Relaxed surfaces of NiF2 (P42/mnm)

Miller indices refer to the conventional cell with roughly a = 4.6 Å, c = 3.1 Å. A slab's termination, or an adsorbate's site, needn't be the most stable one. Unless it was free, the lattice is the bulk crystal's, which may come from another functional.

A (101) slab (16 F and 8 Ni atoms), relaxed in r2SCAN:
24
Lattice="4.6422 0 0 0 5.5706 0 0 0 23.2361" pbc="T T F"
F 3.714 0.119 7.074
F 3.25 2.904 7.074
Ni 4.535 1.677 7.83
Ni 2.429 4.462 7.83
F 1.404 0.523 8.509
F 0.917 3.308 8.509
F 3.747 1.78 9.633
F 3.216 4.566 9.634
Ni 2.294 0.626 10.334
Ni 0.027 3.411 10.334
F 1.442 2.26 11.101
F 0.879 5.045 11.101
F 3.2 0.679 12.135
F 3.763 3.465 12.135
Ni 2.348 2.313 12.902
Ni 4.615 5.098 12.902
F 0.895 1.159 13.603
F 1.426 3.944 13.603
F 3.238 2.416 14.727
F 3.726 5.202 14.727
Ni 0.107 1.262 15.406
Ni 2.214 4.047 15.406
F 1.392 0.035 16.162
F 0.929 2.82 16.162

A (110) slab (16 F and 8 Ni atoms), relaxed in r2SCAN:
24
Lattice="3.0791 0 0 0 6.5651 0 0 0 26.406" pbc="T T F"
F 0 0 7.001
Ni 1.54 0 8.176
F 1.54 2.047 8.212
F 1.54 4.518 8.212
Ni 0 3.283 8.362
F 0 0 9.545
F 0 3.283 10.308
Ni 0 0 11.512
F 1.54 1.299 11.554
Ni 1.54 3.283 11.613
F 1.54 5.267 11.554
F 0 3.283 12.89
F 0 0 13.517
Ni 1.54 0 14.793
F 1.54 1.984 14.852
Ni 0 3.283 14.894
F 1.54 4.581 14.852
F 0 0 16.099
F 0 3.283 16.861
Ni 0 0 18.044
F 1.54 1.235 18.194
Ni 1.54 3.283 18.23
F 1.54 5.33 18.194
F 0 3.283 19.405

A (100) slab (12 F and 6 Ni atoms), relaxed in r2SCAN:
18
Lattice="3.0791 0 0 0 4.6422 0 0 0 27.4087" pbc="T T F"
F 1.54 3.882 6.974
Ni 0 4.59 7.904
F 1.54 0.973 8.746
F 0 3.254 9.353
Ni 1.54 2.298 10.22
F 0 1.35 11.104
F 1.54 3.673 11.656
Ni 0 4.612 12.543
F 1.54 0.903 13.436
F 0 3.224 13.972
Ni 1.54 2.291 14.865
F 0 1.354 15.754
F 1.54 3.673 16.302
Ni 0 4.619 17.189
F 1.54 0.929 18.059
F 0 3.291 18.659
Ni 1.54 2.268 19.504
F 0 1.565 20.438

A (211) slab (24 F and 12 Ni atoms), relaxed in r2SCAN:
36
Lattice="5.5706 0 0 2.1666 6.92 0 0 0 23.632" pbc="T T F"
F 2.103 2.004 6.974
F 5.072 1.481 7.434
Ni 1.098 0.417 7.608
Ni 2.101 3.726 7.666
F 4.753 6.142 7.694
F 2.046 5.669 7.88
F 6.041 3.803 8.688
F 3.346 3.469 9.09
Ni 4.932 2.219 9.223
Ni 5.977 5.76 9.162
F 0.99 1.063 9.474
F 3.765 0.732 9.786
F 4.439 5.673 10.472
F 7.216 5.355 10.743
Ni 2.178 0.686 10.999
Ni 3.255 4.173 10.991
F 4.842 2.962 11.093
F 2.077 2.643 11.46
F 0.554 0.643 12.172
F 3.36 0.324 12.539
Ni 6.024 2.601 12.633
Ni 7.114 6.034 12.641
F 3.152 4.851 12.889
F 5.93 4.533 13.16
F 4.437 2.555 13.846
F 1.641 2.223 14.158
Ni 3.27 1.067 14.409
Ni 4.391 4.446 14.47
F 7.022 6.737 14.542
F 4.327 6.403 14.944
F 2.751 4.537 15.752
F 5.616 4.064 15.938
Ni 1.534 2.869 16.024
Ni 2.697 6.48 15.966
F 3.13 1.806 16.198
F 0.528 1.282 16.658

A (210) slab (20 F and 10 Ni atoms), relaxed in r2SCAN with the first 12 atoms held:
30
Lattice="3.0791 0 0 0 10.3803 0 0 0 24.953" pbc="T T F"
Ni 1.54 1.038 10.512
F 1.54 2.929 11.142
F 0 7.674 11.365
Ni 0 4.152 11.55
F 0 0.63 11.735
F 1.54 5.375 11.957
Ni 1.54 7.266 12.588
F 1.54 9.157 13.218
F 0 3.522 13.441
Ni 0 0 13.626
F 0 6.859 13.811
F 1.54 1.223 14.034
F 1.54 0.967 6.898
F 0 5.605 7.265
Ni 0 2.028 7.422
F 1.54 3.275 7.768
Ni 1.54 5.191 8.366
F 1.54 7.174 9.005
F 0 1.406 9.301
Ni 0 8.279 9.505
F 0 4.809 9.687
F 1.54 9.516 9.813
Ni 1.54 3.091 14.721
F 1.54 5.053 15.399
F 0 9.701 15.499
Ni 0 6.243 15.654
F 0 2.744 15.87
F 1.54 7.385 16.231
Ni 1.54 9.329 16.758
F 0 9.207 17.912

A (310) slab (28 F and 14 Ni atoms), relaxed in r2SCAN with the first 19 atoms held:
42
Lattice="3.0791 0 0 0 14.68 0 0 0 25.9856" pbc="T T F"
F 0 8.231 10.764
Ni 1.54 4.404 11.079
Ni 0 11.744 11.079
F 0 0.577 11.394
F 1.54 12.897 11.656
F 1.54 6.187 11.971
F 0 3.827 12.232
Ni 1.54 0 12.547
Ni 0 7.34 12.547
F 0 10.853 12.862
F 1.54 8.493 13.124
F 1.54 1.783 13.439
F 0 14.103 13.7
Ni 0 2.936 14.015
Ni 1.54 10.276 14.015
F 0 6.449 14.33
F 1.54 4.089 14.592
F 1.54 12.059 14.907
F 0 9.699 15.168
F 0 13.532 7
Ni 1.54 13.243 8.12
F 0 9.191 8.487
F 1.54 0.396 8.925
F 0 12.661 9.309
Ni 1.54 8.838 9.608
Ni 0 1.452 9.659
F 0 4.88 9.965
F 1.54 2.566 10.106
F 1.54 10.617 10.485
Ni 0 13.23 15.441
Ni 1.54 5.86 15.481
F 0 1.997 15.756
F 1.54 14.228 16.112
F 1.54 7.621 16.425
F 0 5.297 16.624
Ni 0 8.825 16.943
Ni 1.54 1.44 17.016
F 1.54 9.8 17.596
F 1.54 3.242 17.877
F 0 0.858 18.038
Ni 0 4.434 18.397
F 1.54 5.392 19.089

A (201) slab (24 F and 12 Ni atoms), relaxed in r2SCAN:
36
Lattice="4.6422 0 0 0 7.7119 0 0 0 24.5717" pbc="T T F"
F 3.33 5.962 6.975
F 1.539 1.476 7.354
Ni 2.376 7.516 7.41
F 3.639 3.291 7.891
Ni 4.497 4.939 8.184
F 0.927 6.644 8.359
F 3.343 0.579 8.891
Ni 2.322 2.348 8.962
F 1.324 4.095 9.225
F 3.664 5.672 9.811
Ni 0.03 7.401 10.023
F 0.965 1.447 10.169
F 3.229 3.006 10.665
Ni 2.281 4.745 10.895
F 1.383 6.519 11.14
F 3.719 0.36 11.642
Ni 4.639 2.135 11.789
F 0.895 3.906 12.022
F 3.216 5.426 12.549
Ni 2.318 7.197 12.783
F 1.397 1.26 12.929
F 3.704 2.813 13.432
Ni 4.602 4.587 13.677
F 0.908 6.326 13.907
F 3.286 0.173 14.403
Ni 2.351 1.93 14.549
F 1.343 3.659 14.761
F 3.645 5.237 15.346
Ni 0.001 6.984 15.609
F 1.021 1.041 15.681
F 3.248 2.688 16.213
Ni 2.176 4.393 16.387
F 1.318 6.04 16.68
F 3.86 0.144 17.218
Ni 0.055 1.816 17.162
F 1.009 3.369 17.597
